Relaxed structures: P42/mnm MgF2(100) on Pnma K2SO4(001)

3 cells of MgF2(100) on 1 of K2SO4(001), with [01-1] along [010]; the film is strained by +4.9% and −4.1% in the plane and +0.3% along its normal. The learned potential PET-MAD placed the film on the substrate, for up to three pairs of terminations. DFT then relaxed up to 6 Å on each side of the interface, with the rest of the substrate held and the rest of the film rigid, and the same atoms of each slab alone.

The interface (48 F, 16 K, 24 Mg, 32 O and 8 S atoms), relaxed in r2SCAN+rVV10:
128
Lattice="5.6761 0 0 0 7.3753 0 0 0 51.84" pbc="T T F"
K 1.416 7.102 6.705
O 3.039 5.116 7.137
O 5.466 5.112 7.138
O 4.255 7.163 7.646
K 4.254 2.576 7.778
S 4.253 5.678 7.767
O 1.417 2.078 7.936
O 4.251 5.277 9.208
S 1.418 1.684 9.368
O 1.42 0.212 9.505
K 1.415 4.898 9.492
O 0.209 2.248 10.027
O 2.625 2.251 10.027
K 4.256 0.11 10.612
K 4.256 3.792 11.575
O 0.211 5.925 12.107
O 2.627 5.925 12.107
K 1.419 1.252 12.689
O 1.419 3.933 12.752
S 1.419 5.407 12.789
O 4.257 1.478 12.978
O 1.419 5.897 14.19
S 4.257 1.969 14.379
O 4.257 3.442 14.416
K 4.257 6.123 14.479
O 3.049 1.45 15.061
O 5.465 1.45 15.061
K 1.419 3.598 15.586
K 1.419 7.286 16.543
O 3.049 5.138 17.068
O 5.465 5.138 17.068
K 4.257 2.436 17.65
O 4.257 7.13 17.712
S 4.257 5.656 17.75
O 1.419 2.209 17.939
O 4.257 5.166 19.151
S 1.419 1.719 19.34
O 1.419 0.246 19.377
K 1.419 4.94 19.44
O 0.211 2.238 20.022
O 2.627 2.238 20.022
K 4.266 0.078 20.489
K 4.255 3.782 21.71
O 2.624 6.023 21.929
O 0.201 6.04 22.087
K 1.421 1.247 22.457
O 1.438 4.004 22.515
S 1.454 5.479 22.67
O 3.584 1.76 23.674
O 1.555 5.877 24.087
O 0.09 1.479 24.634
K 4.372 6.382 24.565
O 4.663 3.652 24.719
S 4.484 2.182 24.783
K 1.689 3.519 25.255
O 3.858 1.798 26.079
F 5.413 6.426 26.947
F 1.357 1.788 27.224
F 3.249 4.312 27.228
Mg 3.099 2.43 27.887
Mg 1.073 0.056 27.98
Mg 4.87 4.958 28.073
F 2.923 0.577 28.737
F 4.863 3.114 28.751
F 1.014 5.58 28.832
F 5.666 0.651 29.459
F 2.011 3.098 29.479
F 3.854 5.597 29.553
Mg 3.954 0.018 30.338
Mg 0.245 2.446 30.271
Mg 2.109 4.89 30.305
F 4.171 1.794 31.152
F 0.382 4.215 31.154
F 2.252 6.686 31.164
F 1.334 1.758 31.755
F 3.212 4.231 31.788
F 5.102 6.694 31.781
Mg 3.04 2.456 32.63
Mg 4.932 4.914 32.63
Mg 1.148 7.373 32.63
F 2.848 0.695 33.498
F 4.74 3.154 33.498
F 0.956 5.612 33.498
F 0.007 0.698 34.057
F 1.899 3.156 34.057
F 3.791 5.614 34.057
Mg 0.201 2.455 34.928
Mg 2.093 4.913 34.928
Mg 3.985 7.372 34.928
F 4.179 1.755 35.801
F 0.395 4.213 35.801
F 2.288 6.672 35.801
F 1.341 1.757 36.357
F 3.233 4.216 36.357
F 5.125 6.674 36.357
Mg 3.04 2.456 37.229
Mg 4.932 4.914 37.229
Mg 1.148 7.373 37.229
F 2.848 0.695 38.098
F 4.74 3.154 38.098
F 0.956 5.612 38.098
F 0.007 0.698 38.656
F 1.899 3.156 38.656
F 3.791 5.614 38.656
Mg 0.201 2.455 39.527
Mg 2.093 4.913 39.527
Mg 3.985 7.372 39.527
F 4.167 1.764 40.394
F 0.383 4.223 40.394
F 2.275 6.681 40.394
F 1.325 1.772 40.989
F 3.217 4.23 40.989
F 5.109 6.688 40.989
Mg 3.039 2.454 41.845
Mg 4.931 4.912 41.845
Mg 1.147 7.371 41.845
F 2.877 0.667 42.691
F 4.769 3.126 42.691
F 0.985 5.584 42.691
F 0.098 0.642 43.37
F 1.99 3.101 43.37
F 3.882 5.559 43.37
Mg 3.937 0.038 44.191
Mg 0.153 2.497 44.191
Mg 2.045 4.955 44.191
F 4.385 1.641 45.134
F 0.601 4.099 45.134
F 2.493 6.558 45.134

The strained slab of P42/mnm MgF2(100) alone (48 F and 24 Mg atoms), relaxed in r2SCAN+rVV10:
72
Lattice="5.6761 0 0 0 7.3753 0 0 0 32" pbc="T T F"
F 1.538 1.645 6.964
F 3.431 4.103 6.963
F 5.322 6.561 6.963
Mg 1.099 0.035 7.889
Mg 2.991 2.493 7.889
Mg 4.883 4.951 7.889
F 2.938 0.64 8.71
F 4.83 3.098 8.71
F 1.046 5.557 8.71
F 0.045 0.663 9.393
F 1.938 3.121 9.393
F 3.829 5.58 9.393
Mg 0.206 2.451 10.229
Mg 2.098 4.91 10.229
Mg 3.99 7.368 10.229
F 4.167 1.767 11.088
F 0.383 4.226 11.088
F 2.275 6.684 11.087
F 1.33 1.763 11.689
F 3.222 4.222 11.689
F 5.114 6.68 11.689
Mg 3.041 2.454 12.552
Mg 4.933 4.912 12.552
Mg 1.149 7.371 12.552
F 2.849 0.693 13.421
F 4.741 3.152 13.421
F 0.957 5.61 13.421
F 0.008 0.695 13.979
F 1.9 3.154 13.979
F 3.792 5.612 13.979
Mg 0.202 2.453 14.85
Mg 2.094 4.911 14.85
Mg 3.986 7.37 14.85
F 4.181 1.753 15.724
F 0.397 4.211 15.724
F 2.289 6.67 15.724
F 1.342 1.755 16.279
F 3.234 4.213 16.279
F 5.126 6.672 16.279
Mg 3.041 2.454 17.151
Mg 4.933 4.912 17.151
Mg 1.149 7.371 17.151
F 2.849 0.693 18.02
F 4.741 3.152 18.02
F 0.957 5.61 18.02
F 0.008 0.695 18.578
F 1.9 3.154 18.578
F 3.792 5.612 18.578
Mg 0.202 2.453 19.45
Mg 2.094 4.911 19.45
Mg 3.986 7.37 19.45
F 4.168 1.762 20.316
F 0.384 4.221 20.316
F 2.276 6.679 20.316
F 1.326 1.769 20.911
F 3.219 4.228 20.911
F 5.111 6.686 20.911
Mg 3.04 2.451 21.767
Mg 4.932 4.91 21.767
Mg 1.148 7.368 21.767
F 2.878 0.665 22.614
F 4.77 3.124 22.614
F 0.986 5.582 22.614
F 0.099 0.64 23.292
F 1.991 3.099 23.292
F 3.883 5.557 23.292
Mg 3.938 0.036 24.114
Mg 0.154 2.494 24.114
Mg 2.046 4.953 24.114
F 4.386 1.638 25.056
F 0.602 4.097 25.056
F 2.494 6.555 25.056
